Relaxed structures: Co2AgS4

In Co2AgS4, one S atom in 16 was replaced by B, P or Se. All runs used one cell of 28 atoms, in which the atoms and the lattice relaxed.

Co2AgS4 (I41/amd), relaxed in PBEsol:
{"group": "I4_1/amd", "origin": 2, "cell": {"a": 6.784, "c": 9.591}, "sites": [["Ag", "4a", 0, 0.25, 0.875], ["Co", "8d", 0, 0, 0.5], ["S", "16h", 0, 0.0378, 0.2688]]}

Co2AgS4 (I41/amd), relaxed in HSEsol:
{"group": "I4_1/amd", "origin": 2, "cell": {"a": 6.787, "c": 9.594}, "sites": [["Ag", "4a", 0, 0.25, 0.875], ["Co", "8d", 0, 0, 0.5], ["S", "16h", 0, 0.0376, 0.2686]]}

Co2AgS4 (I41/amd), relaxed in HSE06:
{"group": "I4_1/amd", "origin": 2, "cell": {"a": 6.867, "c": 9.711}, "sites": [["Ag", "4a", 0, 0.25, 0.875], ["Co", "8d", 0, 0, 0.5], ["S", "16h", 0, 0.0379, 0.2688]]}

B substituting for S in Co2AgS4 (I41/amd), 1 in 16, relaxed in PBEsol:
28
Lattice="0 4.7078 -4.7078 -0.098 4.7659 4.7659 9.6653 -0.0969 -0.0969" pbc="T T T"
Co 8.31 3.513 -3.649
S 8.227 3.291 -1.417
S 1.365 5.978 -1.402
Co 8.31 1.059 -1.195
Co 6.032 3.484 -1.224
Co 3.608 5.842 -1.249
S 3.82 3.633 -1.075
S 5.87 5.734 -1.085
Ag 9.571 4.681 -0.026
S 8.534 1.022 1.022
S 5.87 3.622 1.026
S 3.733 5.669 0.961
S 0.764 8.383 0.951
Co 1.136 1.119 1.119
Co 3.608 3.459 1.134
Co 5.9 5.848 1.141
S 3.346 1.276 1.276
S 1.365 3.306 1.27
S 8.102 6.019 1.311
S 6.067 8.058 1.319
Ag 2.285 7.025 2.317
Ag 7.663 2.794 2.794
S 3.393 3.317 3.317
Co 1.135 3.42 3.42
S 6.067 6.027 3.35
S 0.764 5.659 3.675
B 9.095 3.97 3.97
Ag 4.64 4.717 4.717

B substituting for S in Co2AgS4 (I41/amd), 1 in 16, relaxed in r2SCAN:
28
Lattice="0 4.7779 -4.7779 -0.1375 4.8346 4.8346 9.7997 -0.137 -0.137" pbc="T T T"
Co 8.394 3.494 -3.706
S 8.302 3.303 -1.475
S 1.35 6.031 -1.452
Co 8.394 1.072 -1.284
Co 6.078 3.517 -1.261
Co 3.639 5.907 -1.292
S 3.845 3.667 -1.111
S 5.927 5.807 -1.135
Ag 9.672 4.73 -0.048
S 3.754 5.719 0.941
S 8.606 1 1
S 5.927 3.643 1.029
S 0.718 8.483 0.968
Co 1.135 1.122 1.122
Co 3.639 3.486 1.129
Co 5.944 5.901 1.123
S 3.386 1.265 1.265
S 1.35 3.326 1.253
S 8.159 6.068 1.29
S 6.091 8.15 1.312
Ag 2.328 7.092 2.314
Ag 7.865 2.924 2.924
S 3.405 3.337 3.337
Co 1.155 3.402 3.402
S 6.091 6.09 3.372
S 0.718 5.746 3.705
B 9.362 4.105 4.105
Ag 4.658 4.761 4.761

P substituting for S in Co2AgS4 (I41/amd), 1 in 16, relaxed in PBEsol:
28
Lattice="0 4.817 -4.817 -0.0479 4.7793 4.7793 9.5847 -0.048 -0.048" pbc="T T T"
S 6.162 3.404 -3.443
S 6.162 1.374 -1.413
S 8.192 3.435 -1.382
S 1.359 6.154 -1.444
Co 5.993 3.593 -1.224
Co 3.576 5.991 -1.249
S 3.763 3.762 -1.055
S 5.799 5.813 -1.058
Ag 4.81 -0.006 -0.006
Ag 0.01 4.836 0.019
S 0.937 8.53 0.935
S 8.538 0.958 0.958
S 5.799 3.759 0.996
S 3.73 5.786 0.969
Co 8.31 8.333 1.138
Co 1.18 1.155 1.155
Co 3.576 3.568 1.174
Co 5.935 5.971 1.154
S 1.359 3.373 1.337
S 8.149 6.134 1.317
S 3.394 1.352 1.352
Ag 2.326 7.16 2.343
Ag 7.205 2.382 2.382
S 3.426 3.38 3.38
Co 1.16 3.53 3.53
Co 8.31 5.955 3.516
S 0.937 5.752 3.713
P 8.573 3.78 3.78

P substituting for S in Co2AgS4 (I41/amd), 1 in 16, relaxed in r2SCAN:
28
Lattice="0 4.8771 -4.8771 -0.0558 4.8314 4.8314 9.707 -0.0558 -0.0558" pbc="T T T"
S 6.235 3.449 -3.496
S 1.371 6.215 -1.466
S 6.235 1.381 -1.429
S 8.295 3.472 -1.405
Co 3.62 6.055 -1.276
Co 6.067 3.632 -1.245
S 3.809 3.797 -1.081
S 5.878 5.887 -1.081
Ag 4.866 -0.013 -0.013
Ag 0.003 4.895 0.018
S 0.939 8.619 0.941
S 8.643 0.973 0.973
S 5.878 3.796 1.009
S 3.771 5.852 0.975
Co 8.397 8.424 1.134
Co 1.191 1.164 1.164
Co 3.62 3.601 1.178
Co 6.005 6.036 1.159
S 1.371 3.411 1.338
S 8.245 6.197 1.32
S 3.438 1.355 1.355
Ag 7.31 2.424 2.424
Ag 2.35 7.236 2.359
S 3.462 3.415 3.415
Co 8.397 6.011 3.546
Co 1.168 3.556 3.556
S 0.939 5.818 3.742
P 8.703 3.834 3.834

P substituting for S in Co2AgS4 (I41/amd), 1 in 16, relaxed in HSEsol:
28
Lattice="0 4.8064 -4.8064 -0.1043 4.7759 4.7759 9.6456 -0.1042 -0.1042" pbc="T T T"
Co 8.388 3.514 -3.657
S 6.206 3.377 -3.473
S 1.359 6.11 -1.453
S 6.206 1.333 -1.429
S 8.202 3.386 -1.42
Co 8.388 1.149 -1.292
Co 3.577 5.943 -1.28
Co 5.999 3.559 -1.247
S 3.767 3.719 -1.088
S 5.809 5.786 -1.081
Ag 4.826 -0.032 -0.032
Ag -0.029 4.848 0.042
S 8.59 0.939 0.939
S 3.724 5.751 0.944
S 0.858 8.501 0.922
S 5.809 3.726 0.98
Co 1.172 1.139 1.139
Co 3.577 3.526 1.137
Co 5.932 5.935 1.129
S 3.395 1.311 1.311
S 1.359 3.353 1.303
S 8.141 6.081 1.274
Ag 2.28 7.105 2.298
Ag 7.236 2.356 2.356
S 3.397 3.347 3.347
Co 1.164 3.487 3.487
S 0.858 5.729 3.695
P 8.669 3.763 3.763

P substituting for S in Co2AgS4 (I41/amd), 1 in 16, relaxed in HSE06:
28
Lattice="0 4.8424 -4.8424 -0.1287 4.8455 4.8455 9.7862 -0.1287 -0.1287" pbc="T T T"
Co 8.503 3.533 -3.688
S 6.306 3.393 -3.514
S 1.376 6.156 -1.46
S 6.306 1.329 -1.449
S 8.301 3.403 -1.44
Co 8.503 1.155 -1.309
Co 6.072 3.583 -1.259
Co 3.618 5.986 -1.29
S 3.811 3.74 -1.102
S 5.875 5.836 -1.084
Ag 4.886 -0.043 -0.043
Ag -0.052 4.916 0.074
S 8.713 0.95 0.95
S 0.829 8.595 0.95
S 5.875 3.758 0.993
S 3.766 5.803 0.96
Co 1.182 1.148 1.148
Co 3.618 3.553 1.143
Co 5.999 5.993 1.151
S 3.432 1.314 1.314
S 1.376 3.382 1.313
S 8.229 6.138 1.295
Ag 2.296 7.17 2.328
Ag 7.342 2.389 2.389
S 3.431 3.381 3.381
Co 1.186 3.516 3.516
P 8.83 3.81 3.81
S 0.829 5.792 3.752

Se substituting for S in Co2AgS4 (I41/amd), 1 in 16, relaxed in PBEsol:
28
Lattice="0 4.8268 -4.8268 -0.0343 4.7985 4.7985 9.6237 -0.0343 -0.0343" pbc="T T T"
Co 8.423 3.589 -3.598
S 6.201 3.421 -3.439
S 6.201 1.388 -1.406
S 8.228 3.436 -1.39
S 1.382 6.196 -1.412
Co 8.423 1.229 -1.238
Co 5.997 3.602 -1.224
Co 3.593 6.004 -1.23
S 3.77 3.783 -1.044
S 5.8 5.81 -1.042
Ag 4.838 0.004 0.004
Ag 0.011 4.847 0.02
S 8.61 0.971 0.971
S 5.8 3.785 0.983
S 3.763 5.82 0.993
S 0.99 8.593 0.985
Co 1.2 1.192 1.192
Co 3.593 3.597 1.177
Co 5.991 6.002 1.175
S 3.422 1.373 1.373
S 1.382 3.414 1.369
S 8.21 6.178 1.351
Ag 7.089 2.257 2.257
Ag 2.363 7.195 2.368
S 3.439 3.405 3.405
Co 1.234 3.587 3.587
Se 8.531 3.696 3.696
S 0.99 5.812 3.766

Se substituting for S in Co2AgS4 (I41/amd), 1 in 16, relaxed in r2SCAN:
28
Lattice="0 4.8889 -4.8889 -0.0378 4.8563 4.8563 9.7315 -0.0379 -0.0379" pbc="T T T"
Co 8.513 3.631 -3.65
S 6.261 3.469 -3.487
S 6.261 1.402 -1.42
S 8.327 3.478 -1.411
S 1.39 6.267 -1.432
Co 8.513 1.238 -1.258
Co 6.064 3.648 -1.24
Co 3.634 6.078 -1.249
S 3.806 3.826 -1.063
S 5.873 5.888 -1.059
Ag 4.89 0 0
Ag 0.01 4.908 0.019
S 8.701 0.986 0.986
S 5.873 3.83 0.999
S 3.796 5.894 1.005
S 1.004 8.694 0.996
Co 1.216 1.203 1.203
Co 3.634 3.64 1.19
Co 6.053 6.077 1.189
S 3.467 1.384 1.384
S 1.39 3.457 1.378
S 8.304 6.249 1.36
Ag 7.169 2.284 2.284
Ag 2.385 7.283 2.394
S 3.479 3.447 3.447
Co 1.242 3.625 3.625
Se 8.62 3.738 3.738
S 1.004 5.885 3.805

Se substituting for S in Co2AgS4 (I41/amd), 1 in 16, relaxed in HSEsol:
28
Lattice="0 4.8434 -4.8434 -0.0721 4.7867 4.7867 9.6265 -0.0721 -0.0721" pbc="T T T"
Co 8.414 3.566 -3.649
S 6.194 3.413 -3.476
S 6.194 1.367 -1.431
S 8.219 3.407 -1.437
S 1.362 6.191 -1.439
Co 8.414 1.195 -1.278
Co 5.991 3.588 -1.256
Co 3.58 5.999 -1.264
S 3.763 3.775 -1.069
S 5.795 5.802 -1.079
Ag 4.839 -0.011 -0.011
Ag -0.002 4.855 0.011
S 8.6 0.945 0.945
S 5.795 3.765 0.958
S 3.734 5.807 0.963
S 0.952 8.583 0.956
Co 5.961 5.981 1.138
Co 1.193 1.179 1.179
Co 3.58 3.58 1.155
S 1.362 3.404 1.347
S 8.183 6.142 1.299
S 3.417 1.351 1.351
Ag 7.074 2.228 2.228
Ag 2.321 7.175 2.332
S 3.412 3.377 3.377
Co 1.204 3.563 3.563
Se 8.515 3.665 3.665
S 0.952 5.799 3.74

Se substituting for S in Co2AgS4 (I41/amd), 1 in 16, relaxed in HSE06:
28
Lattice="0 4.9024 -4.9024 -0.0747 4.8434 4.8434 9.7439 -0.0747 -0.0747" pbc="T T T"
Co 8.515 3.607 -3.692
S 6.271 3.453 -3.517
S 8.317 3.446 -1.456
S 1.381 6.265 -1.461
S 6.271 1.386 -1.45
Co 8.515 1.21 -1.295
Co 6.064 3.631 -1.271
Co 3.623 6.07 -1.282
S 3.811 3.821 -1.082
S 5.864 5.871 -1.091
Ag 4.898 -0.013 -0.013
Ag -0.002 4.915 0.012
S 8.706 0.954 0.954
S 5.864 3.812 0.969
S 3.781 5.873 0.971
S 0.958 8.685 0.963
Co 1.207 1.191 1.191
Co 3.623 3.621 1.167
Co 6.032 6.053 1.15
S 8.278 6.217 1.314
S 3.456 1.366 1.366
S 1.381 3.441 1.363
Ag 7.16 2.253 2.253
Ag 2.348 7.261 2.358
S 3.451 3.414 3.414
Co 1.22 3.603 3.603
Se 8.621 3.71 3.71
S 0.958 5.865 3.783
